Relaxed structures: amorphous Si62B27Ca11 oxynitride with 19% N

A learned potential made each cell by melting and quenching, and DFT then relaxed it at 0 K.

A cell of the glass, with its volume free (B10Ca4N12O49Si24), relaxed in r2SCAN+rVV10:
99
Lattice="10.8448 0 0 0 10.8448 0 0 0 10.8448" pbc="T T T"
Si 9.661 6.888 0.313
O 3.913 8.489 0.282
O 7.348 1.395 0.366
O 9.118 3.343 0.43
O 1.407 1.746 0.487
O 3.143 3.702 0.581
O 4.22 5.909 0.56
Si 6.903 10.734 0.686
O 10.478 8.286 0.793
Si 4.591 7.332 1.14
O 5.401 0.015 1.204
N 6.314 7.679 1.219
Ca 7.506 4.449 1.311
Si 3.816 0.109 1.365
Si 2.373 2.628 1.451
N 9.177 6.044 1.678
O 7.711 9.949 1.871
B 10.834 8.648 2.059
N 3.517 1.61 2.256
O 0.299 9.985 2.336
Si 6.997 8.62 2.532
O 3.362 9.874 2.498
O 1.328 3.215 2.564
O 4.026 7.354 2.681
Si 9.403 6.829 3.1
O 10.777 7.759 3.119
Si 4.176 8.791 3.403
O 5.746 9.143 3.418
B 0.632 10.619 3.462
N 8.168 7.923 3.564
O 10.807 1.095 3.748
Si 4.208 1.945 3.826
Si 0.614 2.692 3.878
O 7.788 3.903 3.905
O 5.842 2.127 3.966
B 9.088 4.326 4.104
O 10.071 3.422 4.17
O 3.683 3.373 4.394
O 9.425 5.655 4.372
O 8.225 1.358 4.548
O 1.446 10.28 4.454
Si 7.186 2.577 4.751
O 3.794 0.755 4.888
O 3.583 8.93 4.89
O 9.52 10.007 4.911
Si 9.612 0.76 5.08
Si 8.567 8.652 5.079
O 1.535 2.829 5.188
Si 2.848 10.317 5.311
B 2.783 3.622 5.425
O 7.096 9.106 5.637
N 9.458 7.709 6.107
O 7.681 5.431 6.314
Si 9.202 6.099 6.336
O 10.288 1.209 6.423
N 7.208 2.967 6.441
N 2.874 4.332 6.572
B 6.641 8.53 6.772
O 2.464 10.369 6.842
O 5.428 7.942 6.902
B 7.205 4.354 7.023
Ca 0.265 9.48 7.152
N 10.15 5.179 7.325
Ca 0.753 3.006 7.419
O 7.101 0.339 7.713
Si 7.227 1.963 7.873
O 7.456 8.619 7.88
Si 2.971 5.159 7.993
Ca 4.085 0.664 8.143
O 0.858 7.382 8.129
N 3.274 6.893 8.213
O 6.782 4.513 8.314
Si 4.722 7.8 8.374
Si 0.196 5.896 8.536
O 5.835 2.356 8.66
O 1.504 4.928 8.743
B 2.133 7.67 8.662
Si 7.742 9.982 8.659
O 9.377 10.156 8.722
O 2.28 1.801 8.774
O 8.469 2.224 8.892
O 4.344 9.322 8.89
O 3.993 4.49 9.053
B 6.098 3.674 9.233
O 0.646 10.8 9.367
O 5.816 7.244 9.46
O 2.158 8.702 9.52
B 10.173 0.001 9.635
Si 1.857 0.89 10.023
O 10.512 6.086 10.054
B 3.369 9.287 10.076
N 7.032 9.713 10.163
O 8.367 7.373 10.279
Si 8.695 2.042 10.542
Si 6.887 7.976 10.451
O 9.699 0.752 10.636
N 5.912 3.95 10.593
N 3.122 10.739 10.625
Si 4.343 4.491 10.652

A cell of the glass, with its volume free (B11Ca4N11O50Si23), relaxed in r2SCAN+rVV10:
99
Lattice="11.0817 0 0 0 11.0817 0 0 0 11.0817" pbc="T T T"
O 4.393 2.719 0.007
O 8.495 6.078 0.043
O 10.455 7.461 0.117
O 6.383 4.538 0.221
Si 0.977 4.903 0.324
N 5.517 8.422 0.342
N 1.369 8.824 0.295
B 0.792 10.098 0.308
B 0.707 7.609 0.441
O 1.51 6.437 0.647
O 5.5 10.89 0.815
B 10.772 2.829 0.947
Si 5.538 3.359 0.963
Si 7.479 5.42 1.079
O 9.517 2.482 1.284
O 0.487 10.791 1.443
O 8.049 10.925 1.434
N 6.767 2.253 1.507
N 0.605 3.795 1.616
Si 6.606 0.564 1.707
O 6.639 6.508 1.88
Si 6.042 8 1.894
Si 8.258 2.879 2.213
O 4.733 4.091 2.186
O 8.148 4.482 2.208
B 8.284 9.808 2.22
O 7.295 8.902 2.44
O 9.511 9.675 2.785
Si 10.886 10.526 2.873
O 4.82 7.904 2.957
Si 1.295 3.746 3.191
O 6.392 0.384 3.316
O 10.832 0.958 3.419
Si 3.726 4.138 3.436
N 2.324 5.179 3.409
N 2.718 2.72 3.551
O 8.702 2.33 3.682
O 0.668 9.671 3.929
O 3.234 9.52 4.211
Si 10.177 2.092 4.331
O 6.424 2.95 4.376
N 0.071 3.505 4.358
Si 4.183 8.232 4.38
Si 6.147 1.33 4.584
B 2.222 5.926 4.642
O 4.522 4.459 4.817
O 4.564 1.141 4.883
Si 3.058 1.765 4.931
Si 1.879 10.044 4.908
O 2.005 0.56 5.13
N 3.26 6.916 5.076
O 5.384 8.605 5.415
Si 5.89 3.965 5.536
Si 10.992 4.708 5.614
O 1.294 5.604 5.594
O 9.715 5.608 5.613
O 7.136 0.946 5.82
O 10.096 1.532 5.855
O 6.678 5.253 6.118
B 3.887 6.474 6.225
O 3.075 2.648 6.325
O 1.645 9.313 6.33
B 5.334 9.133 6.682
N 5.787 2.92 6.94
O 10.89 3.793 7.042
Si 7.141 1.862 7.179
Si 10.129 2.37 7.237
B 6.01 5.95 7.238
N 4.605 6.131 7.233
O 6.476 9.612 7.229
O 8.516 2.772 7.434
O 4.148 9.137 7.365
Si 4.213 2.6 7.499
Ca 8.76 5.359 7.529
Si 2.565 9.217 7.674
O 4.181 1.082 8.123
O 6.841 6.359 8.189
O 7.135 0.847 8.417
O 10.792 1.494 8.414
O 2.36 10.66 8.406
O 2.007 8.098 8.646
Si 7.063 10.312 8.587
B 2.989 0.728 8.714
O 3.823 3.621 8.688
O 8.421 9.576 9.008
O 9.578 6.744 9.134
Ca 10.68 8.715 9.111
N 2.292 1.633 9.606
O 5.911 10.035 9.71
Si 0.614 1.269 9.765
Ca 7.428 7.658 9.798
Si 3.162 3.067 10.062
O 0.396 10.781 10.199
B 9.85 6.294 10.464
Ca 3.232 7.663 10.501
O 2.258 4.287 10.608
O 10.694 5.101 10.563
O 0.129 2.317 10.853
B 5.643 9.782 11.038

A cell of the glass, with its volume free (B10Ca5N12O50Si24), relaxed in r2SCAN+rVV10:
101
Lattice="11.2035 0 0 0 11.2035 0 0 0 11.2035" pbc="T T T"
O 2.122 4.381 0.148
O 4.725 5.158 0.209
Si 4.746 6.776 0.265
O 9.801 8.631 0.432
Si 9.805 10.273 0.457
B 9.442 3.086 0.645
Si 1.126 3.21 0.711
Si 11.146 7.731 0.674
O 3.229 7.198 0.751
O 8.382 10.984 0.805
N 10.752 3.809 0.974
Si 2.697 8.682 1.082
N 3.727 0.61 1.247
O 6.406 1.494 1.152
Si 4.858 1.947 1.284
N 1.069 8.73 1.481
N 5.696 7.279 1.601
Si 7.887 1.08 1.66
O 9.018 2.246 1.726
O 10.787 6.589 1.743
O 10.807 10.673 1.689
Si 10.608 5.05 2.13
O 1.72 2.814 2.186
N 3.767 9.454 2.239
B 0.354 9.697 2.366
B 3.49 10.921 2.356
O 4.717 2.903 2.568
Si 5.129 8.548 2.679
O 9.132 5.048 2.805
B 5.814 6.542 2.893
B 8.177 6.037 3.028
N 8.427 7.466 3.027
B 7.609 8.469 3.06
N 6.609 9.433 3.127
O 7.765 0.702 3.255
O 0.556 4.881 3.311
N 6.809 5.555 3.255
O 2.994 0.21 3.549
Si 1.729 3.764 3.465
B 4.452 3.736 3.604
O 0.33 9.541 3.682
O 3.213 4.332 3.764
O 5.077 7.307 3.816
Si 6.826 10.877 4.091
O 5.393 0.356 4.295
B 6.661 4.541 4.275
O 5.429 4.006 4.508
Ca 10.44 7.62 4.495
O 1.292 2.848 4.732
Ca 9.492 2.589 4.831
Si 3.908 0.288 4.949
O 7.75 4.149 5.043
O 9.894 0.458 5.38
Ca 0.84 10.933 5.355
O 3.567 1.788 5.547
O 9.232 6.051 5.495
O 7.496 10.573 5.503
Si 2.288 2.635 6.025
B 8.28 5.213 5.958
O 9.551 8.995 5.991
N 3.505 10.298 5.971
Si 9.027 10.506 6.126
O 1.657 8.431 6.408
O 2.606 4.05 6.737
Si 3.221 8.946 6.808
O 1.293 1.733 6.937
O 10.218 3.226 6.85
O 7.729 5.269 7.166
O 4.347 7.935 7.377
Ca 8.734 7.301 7.555
N 0.206 10.523 7.625
Si 0.859 9.057 7.74
Si 0.107 2.539 7.788
N 8.758 11.005 7.815
B 7.911 0.859 7.993
O 7.305 1.923 8.125
Si 2.175 4.539 8.24
O 1.509 6.002 8.346
O 6.909 8.194 8.265
O 11.079 7.955 8.356
O 2.452 9.313 8.408
Si 10.3 11.188 8.649
O 0.998 3.532 8.732
Ca 8.616 3.869 8.661
Si 5.411 8.252 8.656
O 10.541 1.585 8.829
O 9.992 5.719 8.939
Si 0.137 6.503 9.1
O 4.873 9.766 9.128
O 3.497 4.451 9.154
O 3.076 0.48 9.62
Si 3.374 10.11 9.552
O 5.029 7.351 9.993
O 10.269 10.676 10.183
O 0.557 6.991 10.597
Si 3.642 4.166 10.743
O 8.767 3.211 10.759
O 2.841 9.532 10.926
Si 2.988 1.295 11.025
O 1.436 1.822 11.107
N 4.135 2.588 11.067

A cell of the glass, with its volume free (B10Ca4N12O49Si24), relaxed in r2SCAN+rVV10:
99
Lattice="10.9339 0 0 0 10.9339 0 0 0 10.9339" pbc="T T T"
B 6.214 10.229 0.109
N 5.158 0.338 0.165
B 3.829 10.781 0.152
O 2.806 0.777 0.256
Si 2.215 8.594 0.321
Si 1.225 0.398 0.638
O 1.07 9.711 0.672
O 10.913 6.69 0.813
Ca 2.465 3.211 1.016
O 8.237 6.89 0.99
B 5.43 3.554 1.075
O 6.712 9.553 1.106
Si 8.294 3.702 1.302
O 2.721 7.549 1.431
O 6.714 4.035 1.567
Si 9.609 6.364 1.698
O 8.563 2.2 1.88
O 4.508 3.482 2.024
O 9.267 4.798 2.033
O 2.092 5.033 2.067
O 1.063 0.91 2.188
Si 2.524 6.438 2.619
Ca 7.239 8.451 2.821
N 2.971 10.123 2.862
O 9.743 7.317 3.018
Si 8.432 1.311 3.214
O 8.462 10.559 3.156
B 4.068 9.58 3.305
Si 1.565 10.785 3.368
O 3.875 6.374 3.591
O 1.413 7.118 3.606
Ca 5.622 4.543 3.696
N 5.142 8.925 3.722
N 0.214 9.649 3.658
Si 0.098 7.94 3.884
O 7.114 1.863 4.021
N 9.873 1.296 4.161
O 6.322 6.603 4.169
Si 9.794 10.504 4.215
Si 4.937 7.409 4.407
O 1.703 0.746 4.7
O 10.595 7.664 5.416
Si 6.86 1.853 5.659
Si 9.897 1.856 5.754
O 9.751 3.477 5.774
N 9.352 9.987 5.805
O 6.47 3.466 5.868
B 1.692 0.973 6.04
O 4.403 7.576 5.958
O 5.509 1.106 6.058
N 8.326 1.298 6.388
O 0.329 1.355 6.535
Si 9.907 8.545 6.583
B 8.639 10.845 6.746
B 10.259 4.232 6.753
N 2.757 0.974 6.934
O 6.995 5.74 6.997
O 8.585 7.785 7.129
Si 4.376 0.607 7.168
O 4.809 9.961 7.233
Si 6.442 4.259 7.31
Si 4.244 8.457 7.311
O 0.587 3.944 7.4
N 9.787 5.42 7.357
O 1.435 6.466 7.625
Si 8.364 6.287 7.675
O 2.687 8.719 7.717
O 0.061 8.715 7.794
O 4.994 4.218 8.006
O 8.536 10.344 7.984
O 7.6 3.582 8.2
Si 0.38 5.395 8.163
Si 1.425 7.954 8.301
O 4.94 7.607 8.49
O 4.803 1.38 8.574
Ca 1.562 2.171 8.563
O 9.599 2.037 9.015
O 8.166 6.214 9.285
Si 8.215 2.765 9.425
Si 4.276 4.274 9.508
O 2.751 3.798 9.571
B 5.168 6.932 9.638
Si 8.312 10.056 9.551
O 6.72 10.112 9.735
O 0.234 5.496 9.764
O 7.143 1.673 9.893
B 10.113 1.146 10.006
Si 5.515 1.619 10.019
O 4.451 5.82 9.997
N 1.448 7.655 10.003
O 8.724 8.555 9.993
O 9.312 0.081 10.382
Si 7.779 7.316 10.411
N 0.445 1.39 10.505
B 0.573 6.609 10.511
O 6.177 7.333 10.474
N 5.161 3.226 10.589
O 8.588 3.744 10.664
O 3.527 9.454 10.786

A cell of the glass, with its volume free (B11Ca4N11O50Si23), relaxed in r2SCAN+rVV10:
99
Lattice="11.0046 0 0 0 11.0046 0 0 0 11.0046" pbc="T T T"
Si 3.738 8.096 0.043
O 0.451 5.858 0.185
Ca 2.79 1.169 0.39
Si 10.809 2.551 0.399
O 1.339 2.831 0.544
N 7.124 6.365 0.47
B 3.635 5.413 0.638
O 10.444 0.993 0.679
N 4.819 4.583 0.717
N 5.227 8.535 0.675
O 10.556 9.269 0.773
O 2.555 8.399 1.193
O 2.485 5.203 1.334
B 1.19 5.723 1.325
O 9.816 3.398 1.401
O 7.395 4.021 1.444
Si 6.275 5.234 1.413
O 8.039 1.492 1.909
O 6.662 10.305 2.094
Si 8.408 3.025 2.162
Si 5.376 9.362 2.162
Si 10.519 9.369 2.396
O 0.717 6.139 2.544
Si 7.894 0.121 2.734
Si 2.477 9.146 2.656
N 3.872 10.168 2.71
O 1.034 9.891 2.813
O 9.317 10.348 2.784
N 5.907 5.685 3.009
B 10.522 6.599 3.001
O 10.251 7.935 3.051
B 5.833 6.947 3.233
O 5.721 8.238 3.346
N 5.088 1.563 3.415
O 9.557 5.756 3.448
O 8.589 3.347 3.734
O 2.57 8.03 3.859
Si 4.271 0.23 4.093
O 7.491 0.415 4.235
B 5.181 2.414 4.395
Si 9.51 4.48 4.442
O 0.004 3.923 4.619
O 3.085 0.893 5.046
B 2.053 7.681 5.019
O 5.012 10.176 5.094
O 2.188 3.359 5.233
B 0.84 3.21 5.407
N 4.885 2.94 5.635
Si 7.857 0.817 5.727
O 9.45 0.671 5.836
O 8.924 4.964 5.84
Si 3.247 2.316 5.884
O 7.428 2.334 6.077
N 1.563 7.326 6.131
O 0.418 2.344 6.374
O 6.392 8.264 6.518
Si 5.775 9.788 6.466
O 6.964 10.868 6.653
Si 6.162 3.009 6.848
Si 10.421 1.238 6.999
O 6.692 4.517 7.164
Si 8.211 5.086 7.271
O 3.084 2.228 7.474
B 1.137 7.371 7.483
O 0.208 10.967 7.526
O 2.378 10.095 7.587
O 8.12 6.634 7.72
B 1.041 9.917 7.677
O 4.858 9.803 7.763
Si 7.134 7.895 7.928
O 0.557 8.637 7.948
O 9.488 1.93 8.092
N 5.719 2.215 8.267
O 8.03 9.19 8.303
O 9.135 4.378 8.403
O 1.189 6.426 8.438
Si 3.574 10.137 8.689
Si 4.046 2.018 8.816
B 9.269 2.999 8.985
O 6.178 7.641 9.233
N 3.821 0.523 9.521
Ca 1.583 4.417 9.619
Si 6.707 1.923 9.672
O 3.27 8.805 9.679
Si 8.089 10.063 9.662
O 9.634 10.498 9.74
O 7.127 0.349 9.773
O 8.064 2.825 9.794
N 3.651 3.248 9.931
O 10.432 3.176 9.918
Ca 0.911 7.958 10.144
O 1.276 10.554 10.392
B 4.742 3.438 10.825
Ca 8.952 5.048 10.793
O 3.593 6.51 10.759
Si 6.623 7.798 10.828
O 7.752 8.992 10.847
Si 10.78 10.654 10.847
O 5.77 2.447 10.901

A cell of the glass, with its volume free (B10Ca4N12O49Si24), relaxed in r2SCAN+rVV10:
99
Lattice="11.2376 0 0 0 11.2376 0 0 0 11.2376" pbc="T T T"
Si 10.542 3.851 0.025
Si 10.061 0.853 0.109
O 0.957 3.981 0.068
Si 2.687 0.074 0.158
O 7.814 8.498 0.264
Si 5.805 0.159 0.383
N 2.588 1.726 0.432
N 8.636 11.223 0.525
O 3.337 4.399 0.609
Si 6.996 2.679 0.659
O 4.293 11.003 0.756
N 3.169 7.862 1.048
O 10.993 0.988 1.419
O 5.81 3.451 1.421
B 8.519 8.074 1.376
O 9.84 8.289 1.376
N 1.86 10.485 1.492
O 9.995 3.994 1.558
Si 4.604 4.437 1.623
O 5.136 5.964 1.655
O 6.533 0.058 1.814
N 8.106 2.046 1.773
B 7.985 0.48 1.876
Si 2.119 8.832 2.005
O 0.765 7.939 2.103
Si 4.152 7.14 2.216
Si 0.569 11.166 2.332
O 7.826 7.538 2.458
B 10.7 8.38 2.55
Si 9.14 3.099 2.63
Ca 3.415 1.388 2.808
N 10.801 9.946 2.979
O 4.005 3.864 3.063
O 4.922 8.306 3.053
B 9.582 10.504 3.184
N 8.447 11.124 3.189
O 3.267 6.304 3.367
O 1.114 0.953 3.546
O 8.181 4.089 3.479
O 2.695 9.058 3.531
O 10.18 2.482 3.717
O 10.108 7.672 3.699
Ca 6.319 10.107 3.779
Si 8.548 7.37 3.932
B 3.953 8.833 4.048
O 4.922 0.661 4.245
Si 3.626 4.982 4.216
Si 0.049 1.701 4.576
B 8.08 4.677 4.697
O 8.272 6.022 4.786
O 7.709 8.458 4.871
O 2.379 4.384 5.035
O 4.894 5.232 5.192
N 4.487 9.133 5.241
O 3.236 2.171 5.447
B 2.208 3.075 5.406
O 10.593 0.598 5.498
O 0.914 2.664 5.528
Si 4.596 1.26 5.696
O 7.778 3.974 5.839
O 5.773 2.273 6.169
O 8.254 1.389 6.414
Si 7.779 8.981 6.426
O 8.98 10.029 6.359
Si 9.441 0.308 6.573
Si 7.266 2.647 6.621
B 4.905 5.307 6.559
Si 4.774 9.757 6.692
O 4.378 0.114 6.844
O 6.439 9.76 6.866
O 4.086 4.482 7.3
N 5.632 6.353 7.257
O 8.082 7.75 7.442
O 4.171 8.804 7.932
O 10.086 0.348 8.047
O 7.227 3.018 8.201
Si 7.001 6.822 8.2
Si 4.613 7.268 8.343
Si 3.893 4.743 8.931
N 7.84 5.553 8.994
N 3.475 6.381 9.205
B 9.906 10.87 9.18
O 6.012 7.649 9.252
Si 6.931 4.09 9.358
O 8.819 10.013 9.375
O 2.818 3.655 9.503
O 5.368 4.372 9.583
B 9.056 5.453 9.643
O 2.689 10.436 10.09
O 10.757 11.142 10.217
N 10.136 5.181 10.295
Ca 4.309 9.033 10.461
O 6.372 10.293 10.552
O 10.082 2.375 10.724
O 7.601 3.668 10.768
Si 8.006 9.962 10.799
O 6.138 1.601 11.009
Si 2.415 3.226 11.049
Ca 1.78 6.33 11.07
